Relaxed crystal structures

In4AsTe3 (I4/mmm), relaxed in r2SCAN+rVV10:
{"group": "I4/mmm", "cell": {"a": 6.042, "c": 12.176}, "sites": [["In", "4c", 0, 0.5, 0], ["In", "4e", 0, 0, 0.2315], ["As", "2a", 0, 0, 0], ["Te", "2b", 0, 0, 0.5], ["Te", "4d", 0, 0.5, 0.25]]}

In4SbS3 (I4/mmm), relaxed in r2SCAN+rVV10:
{"group": "I4/mmm", "cell": {"a": 5.762, "c": 11.294}, "sites": [["In", "4c", 0, 0.5, 0], ["In", "4e", 0, 0, 0.2595], ["Sb", "2a", 0, 0, 0], ["S", "2b", 0, 0, 0.5], ["S", "4d", 0, 0.5, 0.25]]}

Ga4AsSe3 (I4/mmm), relaxed in r2SCAN+rVV10:
{"group": "I4/mmm", "cell": {"a": 5.381, "c": 10.868}, "sites": [["Ga", "4c", 0, 0.5, 0], ["Ga", "4e", 0, 0, 0.2424], ["As", "2a", 0, 0, 0], ["Se", "2b", 0, 0, 0.5], ["Se", "4d", 0, 0.5, 0.25]]}

BiIn4Se3 (I4/mmm), relaxed in r2SCAN+rVV10:
{"group": "I4/mmm", "cell": {"a": 5.966, "c": 11.741}, "sites": [["In", "4c", 0, 0.5, 0], ["In", "4e", 0, 0, 0.2588], ["Bi", "2a", 0, 0, 0], ["Se", "2b", 0, 0, 0.5], ["Se", "4d", 0, 0.5, 0.25]]}

In4AsTe3 (I4/mmm), relaxed in r2SCAN:
{"group": "I4/mmm", "cell": {"a": 6.064, "c": 12.33}, "sites": [["In", "4c", 0, 0.5, 0], ["In", "4e", 0, 0, 0.2294], ["As", "2a", 0, 0, 0], ["Te", "2b", 0, 0, 0.5], ["Te", "4d", 0, 0.5, 0.25]]}
